Relaxed point defects in Ni2SiO4 (Imma)

Each is one defect in a periodic cell, named by the atoms that it adds and removes. Nearby atoms may have rearranged, and its site needn't be the most stable one. Unless it was free, the lattice is the bulk crystal's, which may come from another functional.

One O vacancy (Ni32O63Si16), relaxed in r2SCAN+U:
111
Lattice="-5.6912 0 -8.1952 0 0 16.3904 0 11.441 0" pbc="T T T"
Ni -4.33 1.452 -6.168
Ni -4.362 4.257 -6.143
O -4.346 1.417 -4.073
O -4.344 4.305 -4.062
O -4.335 7.132 -4.139
O -4.335 10.035 -4.143
Ni -2.85 2.86 -3.909
O -2.845 8.582 -2.284
Ni -4.267 10.017 -2.05
O -2.843 0.143 -2.014
O -2.838 5.576 -2.007
Ni -4.265 7.146 -2.047
O -2.837 2.86 -1.779
Si -2.84 1.389 -0.958
Si -2.832 4.33 -0.949
O -4.196 1.413 -0.042
O -1.479 1.412 -0.037
O -4.194 4.307 -0.039
O -1.472 4.294 -0.028
O -4.203 7.133 0.041
O -1.491 7.13 0.04
O -4.202 10.034 0.041
O -1.49 10.029 0.036
Ni 0 8.576 0.19
Si -2.847 7.105 0.96
Si -2.845 10.058 0.957
O -2.844 8.584 1.779
Ni -4.255 1.431 2.046
Ni -1.362 1.452 2.027
Ni -4.247 4.296 2.045
O -2.848 5.859 2.011
O -2.837 11.312 2.006
Ni -1.329 4.257 2.052
O 0 5.864 2.084
O 0 11.307 2.077
O -2.799 2.856 2.272
O 0 8.584 2.316
Si 0 7.11 3.142
Si 0 10.057 3.138
Ni -2.847 8.579 3.899
O -4.333 10.034 4.049
Ni -2.843 0.006 4.085
O -4.333 1.417 4.137
O -1.345 1.417 4.122
O -4.333 4.304 4.137
O -1.347 4.305 4.133
Ni -2.842 5.716 4.088
O -4.334 7.13 4.052
O -1.356 7.132 4.056
O -1.356 10.035 4.052
Ni -2.841 2.86 4.286
Si 0 1.389 5.055
Si 0 4.334 5.063
O 0 2.859 5.883
O -2.846 8.582 5.911
O 0 0.14 6.108
O 0 5.582 6.114
Ni -4.269 7.144 6.142
Ni -1.426 7.146 6.148
Ni -4.269 10.017 6.138
Ni -1.424 10.017 6.145
O -2.849 0.143 6.181
O -2.853 5.576 6.189
O -2.854 2.86 6.416
O 0 8.582 6.375
Si -2.851 1.389 7.237
Si -2.859 4.33 7.246
Ni 0 2.861 8.005
Ni 0 0.003 8.199
O -4.213 1.412 8.159
O -1.495 1.413 8.153
O -4.219 4.294 8.167
O -1.497 4.307 8.156
Ni 0 5.719 8.199
O -4.201 7.13 8.235
O -1.488 7.133 8.236
O -4.201 10.029 8.232
O -1.489 10.034 8.236
Ni 0 8.58 8.388
Si -2.845 7.105 9.156
Si -2.847 10.058 9.152
O 0 2.863 10.014
O -2.847 8.584 9.975
Ni -1.436 1.431 10.241
Ni -1.444 4.296 10.24
O -2.844 5.859 10.206
O -2.854 11.312 10.201
O 0 5.851 10.28
O 0 11.311 10.279
O -2.893 2.856 10.467
O 0 8.581 10.509
Si 0 7.104 11.33
Si 0 10.057 11.329
Ni -2.844 8.579 12.095
O -1.357 7.13 12.247
O -1.358 10.034 12.244
Ni -2.848 0.006 12.28
O -1.358 1.417 12.332
O -1.358 4.304 12.332
Ni -2.849 5.716 12.283
Si 0 1.396 13.252
Si 0 4.327 13.252
O 0 2.861 14.083
O 0 0.138 14.299
O 0 5.582 14.302
Ni -1.422 7.144 14.337
Ni -1.423 10.017 14.334
O 0 8.581 14.568
Ni 0 2.839 16.312
Ni 0 5.721 16.385
Ni 0 11.429 16.38
